Relaxed structures from a DFT study of an O vacancy near the interface of HfO2 on Si(001)

They can include metastable forms and reference structures, such as a clean host or a free molecule. Learned potentials proposed many of the starting structures, and made any amorphous part.

A periodic cell (H4Hf39O89Si104, charge +2), relaxed in r2SCAN:
236
Lattice="10.8885 0 0 0 10.8885 0 -0.3885 -0.5417 31.6355" pbc="T T T"
O 1.064 4.119 0.029
O 1.249 9.34 0.079
Si 2.253 3.042 0.435
Si 7.602 8.322 0.386
Si 0.089 10.478 0.365
Si 5.345 10.633 0.375
Si 0.018 5.294 0.485
Si 7.332 3.219 0.579
Si 5.577 4.947 0.551
Si 2.342 8.243 0.639
Si 1.139 1.315 1.639
Si 6.497 1.337 1.729
Si 9.243 4.108 1.702
Si 9.277 9.454 1.661
Si 6.548 6.728 1.769
Si 3.87 9.513 1.84
Si 3.834 4.052 1.86
Si 1.141 6.741 1.937
Si 7.957 -0.015 3.048
Si 10.625 2.663 3.029
Si 2.493 0.036 3.129
Si 5.145 2.627 3.191
Si 7.967 5.451 3.166
Si 5.219 8.112 3.163
Si 10.585 8.123 3.156
Si 2.543 5.428 3.251
Si 9.303 1.33 4.462
Si 1.115 4.012 4.475
Si 6.571 4.04 4.484
Si 1.112 9.516 4.466
Si 6.612 9.507 4.465
Si 3.824 1.311 4.585
Si 3.876 6.794 4.588
Si 9.297 6.781 4.571
Si 7.946 2.684 5.849
Si 5.24 -0.054 5.874
Si 10.658 -0.021 5.856
Si 2.471 2.698 5.903
Si 5.243 5.403 5.901
Si 10.685 5.395 5.873
Si 2.475 8.164 5.878
Si 7.941 8.164 5.889
Si 6.597 1.321 7.245
Si 9.317 4.04 7.227
Si 3.869 9.49 7.243
Si 1.126 1.324 7.251
Si 3.861 4.052 7.267
Si 1.15 6.768 7.257
Si 6.601 6.787 7.252
Si 9.316 9.508 7.257
Si 2.516 -0.027 8.594
Si 7.958 -0.028 8.637
Si 5.239 2.683 8.623
Si 10.676 2.698 8.613
Si 2.519 5.421 8.646
Si 7.981 5.424 8.588
Si 5.222 8.127 8.614
Si 10.677 8.136 8.623
Si 3.86 1.318 9.986
Si 9.335 1.346 9.99
Si 1.153 4.041 10.006
Si 6.628 4.075 9.956
Si 3.902 6.77 10.015
Si 9.33 6.755 9.996
Si 1.184 9.495 9.971
Si 6.575 9.487 9.992
Si 10.736 -0.007 11.327
Si 8 2.748 11.334
Si 7.924 8.088 11.34
Si 5.209 -0.035 11.365
Si 2.523 2.678 11.378
Si 5.278 5.393 11.365
Si 10.706 5.412 11.387
Si 2.542 8.148 11.359
Si 6.57 1.423 12.627
Si 9.334 9.49 12.578
Si 3.921 4.025 12.729
Si 1.231 6.759 12.73
Si 1.184 1.325 12.788
Si 9.359 4.059 12.788
Si 6.608 6.726 12.795
Si 3.871 9.485 12.785
Si 7.975 0.038 13.817
Si 10.678 8.149 13.953
Si 5.271 2.698 14.146
Si 2.642 5.402 14.121
Si 5.211 8.081 14.144
Si 2.541 -0.023 14.196
Si -0.122 2.731 14.176
Si 7.989 5.375 14.202
Si 6.676 9.582 15.173
Si 9.24 1.321 15.301
Si 9.466 6.768 15.417
Si 1.116 9.419 15.425
Si 3.978 1.295 15.59
Si 6.603 4.031 15.627
Si 1.322 4.076 15.568
Si 3.929 6.723 15.664
Si 8.13 8.355 16.454
Si 10.34 -0.274 16.562
Si 0.336 5.872 16.732
Si 1.983 7.626 16.67
Si 5.576 -0.022 16.793
Si 7.696 2.293 16.797
Si 2.967 2.959 16.943
Si 5.179 5.228 17.155
O 9.185 9.508 17.231
O 6.664 1.101 17.355
O 7.032 7.708 17.429
O 4.078 4.029 17.643
O 10.627 0.438 18.034
H 8.406 2.828 17.989
H 2.159 8.07 18.074
O 5.053 9.91 18.062
O -0.036 5.452 18.258
O 2.491 2.28 18.374
O 5.779 5.796 18.595
Hf 6.015 8.019 19.11
Hf 9.264 10.235 19.317
Hf 1.026 1.393 19.473
O 7.75 8.999 19.548
O 3.926 7.877 19.631
O 1.706 10.295 19.583
O 10.62 2.849 19.812
Hf 3.687 9.979 19.755
O 8.569 6.177 19.932
O 8.103 0.856 19.995
Hf 10.135 4.851 19.986
O 6.013 3.035 20.057
O 4.393 1.011 20.198
Hf 4.004 3.134 20.183
O 10.162 8.748 20.292
O 2.514 4.528 20.451
Hf 6.835 4.932 20.483
O 8.527 3.769 20.654
O 5.48 9.664 20.717
O 10.522 0.379 20.808
Hf 6.318 0.77 20.991
Hf 3.211 6.508 21.042
O 6.526 7.246 20.955
O 2.117 1.948 21.09
O 4.828 5.073 21.052
Hf 8.511 7.807 21.228
Hf 9.237 2.02 21.4
Hf 0.872 9.567 21.506
O 0.401 5.233 21.555
O 1.485 7.616 21.55
O 2.964 10.033 21.701
O 7.514 9.989 22.082
O 7.371 1.994 22.288
O 4.072 2.922 22.258
Hf 1.71 3.747 22.296
O 4.298 7.44 22.385
O 6.921 4.902 22.53
O 9.185 6.244 22.48
O -0.194 2.81 22.587
Hf 5.723 8.705 22.608
Hf 3.316 0.878 22.722
O 10.108 8.674 22.816
O 5.355 0.52 22.884
O 2.972 5.407 22.896
Hf 0.199 6.693 23.022
Hf 4.987 4.615 23.182
O 1.02 -0.345 23.332
O 7.529 7.909 23.314
O 9.258 0.735 23.47
O 2.087 2.196 23.679
Hf 8.615 9.742 23.779
Hf 0.24 1.451 24.08
O 0.916 5.002 24.141
Hf 7.928 5.895 24.106
Hf 6.821 1.612 24.202
O 1.645 7.746 24.29
O 3.326 -0.217 24.497
O 5.919 3.344 24.501
O 5.806 6.032 24.501
O 5.208 8.722 24.648
Hf 2.629 6.063 24.946
O 10.036 6.567 24.882
O 6.908 -0.26 25.01
O 3.679 4.336 25.05
Hf 1.691 9.581 25.23
O 8.713 4.375 25.384
O 0.264 2.802 25.561
O 5.144 1.444 25.741
O 0.779 0.403 25.806
O 8.155 1.742 25.849
O 8.949 9.508 25.788
Hf -0.19 4.73 25.936
O 7.742 7.024 25.863
Hf 4.811 10.368 25.853
Hf 5.773 7.331 26.041
Hf 4.662 3.277 26.339
O 3.76 6.991 26.358
Hf 9.591 7.705 26.499
O 1.479 5.823 26.629
O 0.415 8.752 26.68
O 3.085 9.558 26.764
Hf 7.931 -0.004 27.012
O 6.317 4.197 26.952
O 6.199 9.139 27.082
Hf 8.191 3.324 27.155
Hf 0.546 1.702 27.332
O 9.8 5.865 27.513
O 2.316 2.724 27.615
O 10.124 3.245 27.7
O 9.791 0.267 27.773
O 4.631 0.211 27.975
O 4.015 5.029 27.953
O 7.284 1.752 28.135
Hf 2.603 6.708 28.147
O 6.325 6.737 28.152
O 9.271 8.177 28.53
O 1.422 0.189 28.624
Hf -0.081 9.633 28.738
O 4.927 2.854 28.77
Hf 5.85 4.894 28.847
Hf 3.104 9.945 28.762
O 1.655 8.431 28.945
O 7.842 4.535 29.048
O 4.237 8.202 29.048
Hf 6.205 8.513 29.128
O 7.083 10.352 29.054
Hf 2.966 3.66 29.233
Hf 5.803 1.068 29.29
Hf 8.969 6.18 29.307
O 1.957 5.351 29.394
O 4.466 -0.21 30.526
O 7.504 7.246 30.456
O 10.125 10.28 30.495
O 4.789 4.778 30.611
O 2.639 2.278 30.655
H 7.189 2.276 30.754
O 10.016 5.602 30.815
H 2.639 7.042 31.14
O 6.057 8.911 31.452

A periodic cell (H4Hf39O89Si104, charge +2), relaxed in HSE06:
236
Lattice="10.8885 0 0 0 10.8885 0 -0.3885 -0.5417 31.6355" pbc="T T T"
O 1.291 9.311 0.143
O 1.033 4.091 0.158
Si 7.601 8.318 0.377
Si 0.13 10.449 0.409
Si 5.353 10.665 0.431
Si 2.268 3.048 0.49
Si 5.789 4.929 0.724
Si 10.862 5.237 0.692
Si 2.357 8.198 0.699
Si 7.41 3.153 0.755
Si 1.183 1.288 1.686
Si 9.292 9.431 1.677
Si 6.518 1.293 1.842
Si 9.274 4.038 1.906
Si 3.898 4.059 1.862
Si 6.645 6.758 1.894
Si 3.901 9.48 1.875
Si 1.158 6.725 2.028
Si 10.689 2.601 3.135
Si 7.997 10.831 3.106
Si 2.525 0.001 3.17
Si 5.163 2.626 3.241
Si 5.252 8.103 3.228
Si 10.598 8.126 3.205
Si 2.591 5.399 3.289
Si 8.012 5.451 3.292
Si 9.329 1.285 4.529
Si 1.168 3.989 4.531
Si 6.582 4.032 4.545
Si 1.13 9.504 4.511
Si 6.645 9.489 4.524
Si 3.849 1.294 4.623
Si 3.903 6.776 4.631
Si 9.352 6.779 4.654
Si 5.271 -0.062 5.909
Si 10.681 -0.05 5.914
Si 7.969 2.666 5.885
Si 10.736 5.378 5.922
Si 2.494 8.146 5.908
Si 7.966 8.148 5.945
Si 2.504 2.673 5.952
Si 5.258 5.39 5.953
Si 9.341 4.026 7.249
Si 1.144 1.309 7.286
Si 6.619 1.31 7.279
Si 3.883 4.035 7.309
Si 1.182 6.755 7.298
Si 6.62 6.772 7.288
Si 3.89 9.478 7.26
Si 9.335 9.489 7.307
Si 2.537 -0.044 8.61
Si 10.69 2.685 8.634
Si 8.003 5.407 8.606
Si 5.238 8.117 8.632
Si 7.974 -0.04 8.665
Si 5.261 2.669 8.651
Si 2.541 5.405 8.678
Si 10.696 8.115 8.652
Si 3.873 1.303 9.997
Si 9.347 1.336 10.006
Si 1.161 4.029 10.02
Si 6.647 4.065 9.967
Si 9.344 6.738 10.012
Si 3.921 6.762 10.03
Si 1.2 9.485 9.98
Si 6.585 9.475 10.006
Si -0.14 -0.019 11.326
Si 8.008 2.739 11.338
Si 7.933 8.075 11.341
Si 5.217 -0.05 11.37
Si 2.53 2.662 11.376
Si 5.295 5.384 11.365
Si 10.714 5.398 11.395
Si 2.554 8.14 11.358
Si 6.572 1.415 12.616
Si 9.343 9.48 12.567
Si 3.925 4.016 12.707
Si 1.237 6.757 12.716
Si 1.187 1.313 12.781
Si 9.361 4.048 12.786
Si 6.617 6.718 12.79
Si 3.875 9.475 12.784
Si 7.983 0.033 13.792
Si 10.684 8.142 13.938
Si 5.261 2.687 14.119
Si 2.646 5.4 14.082
Si 5.218 8.072 14.13
Si 2.538 -0.035 14.184
Si -0.124 2.717 14.159
Si 7.992 5.366 14.189
Si 6.679 9.586 15.141
Si 9.241 1.307 15.283
Si 9.47 6.762 15.392
Si 1.114 9.41 15.412
Si 1.316 4.085 15.512
Si 3.96 1.298 15.563
Si 6.591 4.015 15.585
Si 3.924 6.707 15.624
Si 8.127 8.347 16.415
Si 10.327 10.595 16.549
Si 1.987 7.61 16.634
Si 5.561 -0.015 16.741
Si 0.339 5.866 16.694
Si 7.682 2.285 16.753
Si 2.928 2.97 16.893
Si 5.158 5.198 17.098
O 9.178 9.492 17.209
O 6.642 1.106 17.318
O 7.001 7.661 17.33
O 4.053 4.012 17.608
H 8.381 2.831 17.943
O 10.597 0.421 18.023
H 2.178 8.039 18.039
O 5.025 9.909 17.989
O -0.02 5.431 18.214
O 2.379 2.354 18.318
O 5.758 5.756 18.531
Hf 5.994 8.017 19.004
Hf 9.222 10.241 19.303
Hf 0.993 1.406 19.438
O 7.725 8.981 19.423
O 3.93 7.927 19.591
O 1.693 10.322 19.559
Hf 3.701 10.028 19.713
O 10.58 2.855 19.787
O 8.076 0.905 19.916
Hf 10.139 4.876 19.948
O 8.602 6.169 19.877
O 4.311 1.102 19.968
O 5.957 3.036 20.062
Hf 3.92 3.207 20.137
O 10.119 8.775 20.32
Hf 6.835 4.989 20.43
O 2.502 4.616 20.485
O 8.504 3.799 20.613
O 6.526 7.141 20.738
O 5.501 9.79 20.655
O 10.493 0.405 20.786
Hf 6.228 0.979 20.788
O 2.076 2.019 21.064
O 4.834 5.097 21.06
Hf 3.36 6.659 21.124
Hf 8.393 7.845 21.164
Hf 9.207 2.048 21.34
Hf 0.868 9.612 21.467
O 0.364 5.29 21.555
O 1.536 7.673 21.577
O 2.951 10.119 21.654
O 7.665 9.868 21.896
O 7.326 1.991 22.214
O 4.013 2.947 22.224
Hf 1.695 3.83 22.264
O 4.439 7.698 22.341
O -0.223 2.856 22.549
O 6.922 4.941 22.523
O 9.168 6.358 22.457
O 5.26 0.541 22.665
Hf 3.217 0.93 22.724
Hf 5.728 9.14 22.728
O 3.071 5.479 22.941
O 10.222 8.74 22.872
Hf 0.195 6.787 22.986
Hf 5.02 4.569 23.179
O 1.06 -0.218 23.286
O 7.431 7.945 23.258
O 9.197 0.807 23.44
O 2.03 2.302 23.699
Hf 8.645 9.765 23.686
Hf 0.19 1.536 24.048
Hf 7.878 6.014 24.04
Hf 6.857 1.493 24.125
O 0.933 5.075 24.101
O 1.688 7.769 24.334
O 5.868 3.22 24.45
O 6.722 10.383 24.388
O 3.341 -0.171 24.502
O 5.767 5.981 24.555
O 5 8.62 24.76
Hf 2.693 6.072 24.94
O 9.997 6.654 24.858
O 3.686 4.305 25.138
Hf 1.703 9.616 25.21
O 8.656 4.447 25.431
O 0.074 2.862 25.586
O 5.291 1.296 25.692
O 8.859 9.679 25.704
O 0.801 0.477 25.767
O 8.047 1.561 25.844
Hf -0.228 4.882 25.794
O 7.712 7.097 25.822
Hf 4.798 10.28 25.91
Hf 5.744 7.3 26.088
Hf 4.666 3.078 26.264
O 3.716 6.897 26.52
Hf 9.467 7.878 26.503
O 1.489 5.767 26.565
O 0.37 8.834 26.659
O 3.063 9.553 26.78
Hf 8.09 3.237 27.027
O 6.223 4.108 26.962
O 6.257 9.209 27.065
Hf 0.605 1.717 27.279
Hf 8.057 -0.141 27.354
O 2.435 2.724 27.466
O 9.976 6.147 27.55
O 10.156 3.346 27.841
O 9.89 0.502 27.866
O 4.557 0.3 27.996
Hf 2.455 6.657 28.141
O 6.2 6.731 28.094
O 7.254 1.707 28.168
O 8.963 8.923 28.204
O 1.465 0.233 28.583
O 3.872 5.332 28.643
Hf -0.042 9.715 28.722
O 4.849 2.951 28.754
O 8.008 4.425 28.836
Hf 3.158 9.932 28.81
Hf 6 4.92 28.914
O 1.645 8.424 28.945
Hf 10.026 4.95 29.096
O 1.328 5.061 29.108
O 6.969 -0.487 29.212
Hf 2.869 3.634 29.154
O 4.33 8.356 29.174
Hf 6.322 8.46 29.205
Hf 5.726 1.119 29.331
O 7.421 7.273 30.473
O 10.221 10.253 30.519
O 4.441 -0.081 30.627
O 2.548 2.366 30.633
O 5.348 4.776 30.773
H 7.207 2.287 30.892
O 9.885 5.407 30.992
H 2.596 6.967 31.164
O 6.056 8.961 31.532

A periodic cell (H4Hf39O89Si104, charge +2), relaxed in HSE06:
236
Lattice="10.8885 0 0 0 10.8885 0 -0.3885 -0.5417 31.6355" pbc="T T T"
O 1.053 4.121 0.065
O 1.258 9.345 0.115
Si 7.608 8.329 0.39
Si 0.097 10.482 0.376
Si 5.356 10.636 0.384
Si 2.248 3.052 0.456
Si 0.011 5.298 0.51
Si 7.333 3.226 0.618
Si 5.589 4.953 0.575
Si 2.344 8.246 0.67
Si 1.139 1.32 1.655
Si 9.245 4.112 1.731
Si 9.281 9.462 1.673
Si 6.498 1.337 1.753
Si 6.557 6.737 1.785
Si 3.836 4.058 1.874
Si 3.878 9.519 1.855
Si 1.137 6.744 1.959
Si 10.626 2.664 3.046
Si 2.496 0.041 3.139
Si 7.96 -0.013 3.063
Si 5.143 2.629 3.202
Si 7.968 5.458 3.183
Si 5.224 8.117 3.175
Si 10.582 8.129 3.169
Si 2.545 5.431 3.265
Si 9.304 1.331 4.475
Si 1.117 4.013 4.486
Si 6.57 4.043 4.491
Si 1.114 9.519 4.473
Si 6.615 9.509 4.477
Si 3.823 1.314 4.597
Si 3.879 6.798 4.596
Si 9.298 6.786 4.586
Si 5.241 -0.053 5.88
Si 10.659 -0.02 5.863
Si 2.47 2.699 5.912
Si 7.945 2.686 5.854
Si 5.243 5.404 5.907
Si 10.686 5.397 5.88
Si 2.475 8.166 5.882
Si 7.941 8.166 5.901
Si 6.597 1.322 7.248
Si 9.316 4.04 7.229
Si 3.868 9.491 7.245
Si 1.125 1.324 7.256
Si 3.862 4.053 7.272
Si 1.151 6.769 7.26
Si 6.599 6.786 7.256
Si 9.316 9.51 7.263
Si 2.515 -0.029 8.594
Si 7.957 -0.027 8.637
Si 5.239 2.682 8.623
Si 10.673 2.697 8.612
Si 2.518 5.421 8.646
Si 7.98 5.422 8.588
Si 5.219 8.127 8.614
Si 10.677 8.135 8.623
Si 3.859 1.316 9.981
Si 9.334 1.345 9.988
Si 1.151 4.039 10.002
Si 6.628 4.073 9.953
Si 3.901 6.769 10.013
Si 9.329 6.753 9.992
Si 1.182 9.493 9.969
Si 6.573 9.486 9.988
Si 10.732 -0.01 11.321
Si 7.998 2.746 11.329
Si 7.92 8.085 11.329
Si 5.207 -0.038 11.358
Si 2.52 2.673 11.368
Si 5.276 5.39 11.358
Si 10.704 5.409 11.38
Si 2.539 8.146 11.354
Si 6.568 1.42 12.617
Si 9.328 9.485 12.567
Si 3.917 4.018 12.714
Si 1.228 6.755 12.72
Si 1.183 1.32 12.777
Si 9.357 4.057 12.779
Si 6.606 6.724 12.782
Si 3.868 9.483 12.776
Si 7.968 0.03 13.806
Si 10.672 8.145 13.938
Si 5.266 2.693 14.13
Si 2.639 5.394 14.101
Si 5.208 8.076 14.129
Si 2.538 -0.027 14.186
Si -0.124 2.726 14.161
Si 7.986 5.373 14.186
Si 6.666 9.577 15.165
Si 9.239 1.313 15.281
Si 9.461 6.767 15.402
Si 1.109 9.411 15.407
Si 1.322 4.07 15.548
Si 3.978 1.291 15.575
Si 6.597 4.03 15.604
Si 3.925 6.712 15.635
Si 8.127 8.358 16.443
Si 10.334 -0.281 16.55
Si 1.98 7.612 16.637
Si 0.331 5.864 16.706
Si 5.571 -0.024 16.788
Si 7.691 2.29 16.763
Si 2.969 2.957 16.925
Si 5.176 5.227 17.134
O 9.178 9.509 17.221
O 6.663 1.103 17.323
O 7.039 7.735 17.439
O 4.075 4.03 17.611
O 10.626 0.426 18.02
H 8.4 2.822 17.954
H 2.174 8.049 18.041
O 5.055 9.93 18.075
O -0.043 5.442 18.23
O 2.498 2.274 18.355
O 5.777 5.801 18.57
Hf 6.016 8.02 19.113
Hf 9.263 10.232 19.309
Hf 1.034 1.383 19.454
O 3.927 7.883 19.633
O 7.75 8.995 19.584
O 1.716 10.297 19.573
O 10.623 2.837 19.798
Hf 3.69 9.981 19.776
O 8.584 6.163 19.929
O 8.1 0.833 20.02
Hf 10.149 4.834 19.963
O 6.006 3.039 20.071
Hf 4.002 3.138 20.193
O 4.394 1.007 20.259
O 10.166 8.746 20.273
O 2.512 4.533 20.436
Hf 6.834 4.919 20.484
O 8.535 3.764 20.63
O 10.527 0.373 20.787
O 5.471 9.649 20.75
Hf 6.324 0.755 21.043
O 4.823 5.075 21.04
Hf 3.194 6.497 21.033
O 6.538 7.231 20.951
O 2.115 1.957 21.071
Hf 8.541 7.77 21.21
Hf 9.245 2.02 21.385
O 0.401 5.226 21.542
O 1.474 7.614 21.546
Hf 0.86 9.563 21.505
O 2.942 10.038 21.705
O 7.442 10.035 22.156
O 7.403 2.002 22.304
O 4.026 2.963 22.259
Hf 1.71 3.741 22.291
O 4.29 7.393 22.389
O 6.915 4.902 22.524
O 9.194 6.22 22.483
O -0.192 2.797 22.581
Hf 5.741 8.627 22.595
Hf 3.317 0.892 22.707
O 10.087 8.664 22.784
O 5.342 0.63 22.916
O 2.945 5.409 22.886
Hf 0.199 6.683 23.021
Hf 4.976 4.641 23.174
O 0.998 -0.364 23.342
O 7.555 7.893 23.29
O 9.272 0.712 23.478
O 2.078 2.183 23.665
Hf 8.6 9.738 23.785
Hf 0.235 1.444 24.082
O 0.91 5.002 24.147
Hf 7.935 5.888 24.108
Hf 6.812 1.632 24.209
O 1.633 7.745 24.289
O 3.329 -0.224 24.481
O 5.906 3.364 24.498
O 5.819 6.044 24.491
O 5.236 8.726 24.632
Hf 2.614 6.067 24.945
O 10.033 6.565 24.882
O 6.905 -0.236 25.034
O 3.683 4.357 25.032
Hf 1.692 9.587 25.221
O 8.716 4.378 25.394
O 0.261 2.798 25.562
O 0.793 0.41 25.805
O 5.136 1.459 25.752
O 8.934 9.504 25.792
Hf 4.815 10.375 25.836
O 8.152 1.754 25.86
Hf -0.191 4.728 25.945
O 7.743 7.028 25.854
Hf 5.776 7.335 26.042
Hf 4.671 3.3 26.321
O 3.761 6.989 26.35
Hf 9.592 7.703 26.5
O 1.481 5.826 26.632
O 0.406 8.764 26.672
O 3.092 9.565 26.751
Hf 7.935 0.01 27.012
O 6.323 4.193 26.963
O 6.177 9.131 27.08
Hf 8.195 3.328 27.168
Hf 0.544 1.704 27.331
O 9.799 5.869 27.516
O 2.297 2.73 27.638
O 10.13 3.256 27.696
O 9.797 0.272 27.773
O 4.023 5.016 27.948
O 4.637 0.211 27.976
Hf 2.616 6.707 28.146
O 7.294 1.756 28.151
O 6.315 6.738 28.157
O 9.289 8.169 28.532
O 1.427 0.185 28.617
Hf -0.073 9.635 28.732
Hf 3.108 9.944 28.743
O 4.929 2.856 28.796
Hf 5.852 4.888 28.855
O 1.662 8.432 28.93
O 7.846 4.55 29.049
O 4.234 8.206 29.05
O 7.084 10.347 29.037
Hf 6.202 8.514 29.126
Hf 2.97 3.658 29.239
Hf 5.806 1.065 29.287
Hf 8.982 6.184 29.32
O 1.987 5.362 29.404
O 4.489 -0.203 30.535
O 7.513 7.258 30.462
O 10.149 10.269 30.5
O 4.825 4.784 30.633
O 2.625 2.297 30.675
H 7.189 2.286 30.791
O 10.007 5.596 30.837
H 2.632 7.044 31.168
O 6.064 8.914 31.46

A periodic cell (H4Hf39O89Si104, charge +1, net moment 1 μB), relaxed in HSE06:
236
Lattice="10.8885 0 0 0 10.8885 0 -0.3885 -0.5417 31.6355" pbc="T T T"
O 1.073 4.1 0.215
O 1.33 9.332 0.159
Si 7.647 8.354 0.397
Si 0.161 10.462 0.401
Si 2.297 3.043 0.52
Si 5.381 10.679 0.457
Si 5.822 4.981 0.748
Si 10.866 5.226 0.69
Si 2.386 8.208 0.71
Si 7.431 3.182 0.764
Si 1.197 1.296 1.706
Si 9.327 9.462 1.697
Si 6.54 1.321 1.859
Si 9.288 4.046 1.935
Si 3.928 4.082 1.867
Si 6.692 6.79 1.927
Si 3.925 9.492 1.894
Si 1.16 6.738 2.015
Si 8.02 -0.031 3.119
Si 2.541 0.009 3.184
Si 10.703 2.607 3.155
Si 5.276 8.121 3.247
Si 10.621 8.143 3.214
Si 5.186 2.653 3.254
Si 2.6 5.416 3.282
Si 8.04 5.469 3.32
Si 1.185 4.006 4.535
Si 1.149 9.515 4.526
Si 6.664 9.513 4.535
Si 3.865 1.315 4.627
Si 9.344 1.3 4.551
Si 6.602 4.052 4.563
Si 3.913 6.79 4.633
Si 9.377 6.801 4.67
Si 5.285 -0.043 5.916
Si 10.694 -0.04 5.926
Si 7.982 2.681 5.901
Si 10.755 5.393 5.932
Si 2.51 8.156 5.919
Si 2.517 2.688 5.957
Si 5.266 5.405 5.96
Si 7.981 8.166 5.954
Si 1.156 1.324 7.291
Si 6.629 1.326 7.29
Si 3.893 4.048 7.316
Si 9.355 4.043 7.257
Si 1.196 6.767 7.309
Si 6.628 6.788 7.292
Si 3.903 9.494 7.265
Si 9.345 9.503 7.318
Si 2.545 -0.031 8.613
Si 10.699 2.697 8.639
Si 8.009 5.422 8.609
Si 5.246 8.131 8.636
Si 7.981 -0.028 8.673
Si 5.267 2.681 8.657
Si 2.55 5.415 8.686
Si 10.704 8.125 8.659
Si 3.878 1.315 10.001
Si 9.354 1.349 10.009
Si 1.167 4.04 10.025
Si 6.652 4.079 9.969
Si 3.927 6.775 10.033
Si 9.347 6.75 10.016
Si 1.206 9.497 9.982
Si 6.59 9.487 10.012
Si -0.138 -0.01 11.327
Si 8.01 2.749 11.338
Si 7.935 8.084 11.346
Si 5.217 -0.041 11.372
Si 2.532 2.67 11.38
Si 5.298 5.395 11.367
Si 10.714 5.406 11.397
Si 2.555 8.149 11.359
Si 6.572 1.426 12.614
Si 9.344 9.491 12.568
Si 3.926 4.027 12.706
Si 1.234 6.767 12.714
Si 1.186 1.321 12.782
Si 9.359 4.057 12.785
Si 6.616 6.727 12.793
Si 3.873 9.483 12.782
Si 7.979 0.042 13.789
Si 10.68 8.148 13.938
Si 5.259 2.695 14.116
Si 2.64 5.408 14.078
Si 5.212 8.08 14.128
Si 2.533 -0.031 14.182
Si -0.13 2.723 14.156
Si 7.988 5.371 14.188
Si 6.672 9.595 15.136
Si 9.235 1.314 15.28
Si 9.461 6.769 15.39
Si 1.108 9.415 15.411
Si 1.308 4.092 15.502
Si 3.955 1.306 15.552
Si 6.585 4.023 15.583
Si 3.916 6.714 15.619
Si 8.11 8.349 16.412
Si 10.315 10.596 16.545
Si 1.976 7.612 16.63
Si 5.549 -0.008 16.733
Si 0.328 5.867 16.691
Si 7.675 2.292 16.751
Si 2.913 2.97 16.881
Si 5.143 5.203 17.09
O 9.166 9.491 17.195
O 6.632 1.114 17.305
O 6.978 7.665 17.316
O 4.036 4.016 17.579
H 8.373 2.834 17.943
O 10.578 0.421 18.012
H 2.166 8.04 18.034
O 5.005 9.914 17.967
O -0.036 5.423 18.203
O 2.356 2.344 18.292
O 5.737 5.761 18.517
Hf 5.976 8.012 19.007
Hf 9.207 10.24 19.297
Hf 0.981 1.402 19.435
O 7.711 8.978 19.405
O 1.674 10.316 19.539
O 3.91 7.924 19.565
Hf 3.682 10.024 19.701
O 10.561 2.845 19.777
O 8.068 0.904 19.9
Hf 10.115 4.864 19.943
O 8.579 6.156 19.857
O 4.302 1.095 19.95
O 5.947 3.03 20.058
Hf 3.907 3.202 20.147
O 10.103 8.767 20.301
Hf 6.823 4.978 20.439
O 2.471 4.601 20.459
O 8.494 3.788 20.629
O 5.486 9.77 20.632
O 6.513 7.136 20.73
O 10.479 0.393 20.774
Hf 6.222 0.961 20.777
O 4.805 5.093 21.034
O 2.058 2 21.053
Hf 3.321 6.648 21.103
Hf 8.38 7.845 21.158
Hf 9.203 2.032 21.355
O 0.339 5.276 21.538
Hf 0.848 9.601 21.461
O 1.503 7.664 21.551
O 2.934 10.1 21.633
O 7.644 9.868 21.879
O 7.322 1.963 22.204
O 3.973 2.952 22.205
Hf 1.673 3.82 22.262
O 4.418 7.678 22.317
O 9.14 6.352 22.431
O 6.893 4.944 22.508
O 5.242 0.529 22.635
O -0.225 2.833 22.555
Hf 3.202 0.906 22.715
Hf 5.704 9.119 22.724
O 10.188 8.735 22.846
O 3.005 5.5 22.899
Hf 0.162 6.772 22.974
Hf 4.978 4.587 23.166
O 7.41 7.944 23.24
O 1.059 -0.233 23.275
O 9.206 0.788 23.432
O 2.031 2.281 23.691
Hf 8.623 9.762 23.683
Hf 7.845 6.016 24.036
Hf 0.199 1.51 24.076
Hf 6.82 1.483 24.118
O 0.874 5.063 24.082
O 1.641 7.767 24.314
O 5.799 3.18 24.36
O 6.685 10.358 24.368
O 3.354 -0.21 24.473
O 5.767 5.958 24.554
O 9.946 6.646 24.838
O 4.984 8.57 24.756
Hf 2.618 6.067 24.925
O 3.66 4.332 25.001
Hf 1.703 9.621 25.217
O 8.569 4.428 25.381
O 0.126 2.868 25.577
O 5.271 1.269 25.657
O 8.838 9.679 25.696
O 0.843 0.475 25.778
O 8.005 1.549 25.829
Hf 10.567 4.846 25.788
O 7.674 7.089 25.829
Hf 4.819 10.246 25.896
Hf 5.699 7.251 26.114
Hf 4.49 3.02 26.164
O 1.415 5.711 26.534
O 3.656 6.826 26.527
Hf 9.44 7.874 26.493
O 0.358 8.814 26.652
O 3.084 9.506 26.759
Hf 7.939 3.241 26.999
O 6.026 4.01 26.973
O 6.237 9.158 27.063
O 2.674 2.643 27.223
Hf 0.599 1.788 27.328
Hf 8.071 -0.131 27.379
O 9.911 6.136 27.536
O 10.005 3.384 27.696
O 9.908 0.514 27.861
O 4.565 0.27 27.986
Hf 2.348 6.553 28.139
O 6.121 6.677 28.116
O 7.244 1.686 28.177
O 8.973 8.927 28.194
O 1.495 0.199 28.561
O 3.734 5.218 28.67
Hf -0.016 9.711 28.694
O 7.89 4.409 28.798
Hf 3.17 9.883 28.773
Hf 5.838 4.849 28.936
O 1.651 8.376 28.926
O 4.807 2.903 29.022
Hf 2.677 3.466 29.088
Hf 9.925 4.899 29.06
O 1.206 5.04 29.075
Hf 6.356 8.43 29.198
O 6.988 10.37 29.203
Hf 5.697 1.097 29.342
O 4.382 8.392 29.267
O 7.511 7.344 30.499
O 10.252 10.239 30.509
O 4.473 -0.059 30.673
O 2.561 2.305 30.684
O 5.42 4.949 30.841
H 7.279 2.306 30.923
O 9.845 5.319 30.978
H 2.628 6.975 31.181
O 6.09 8.979 31.592
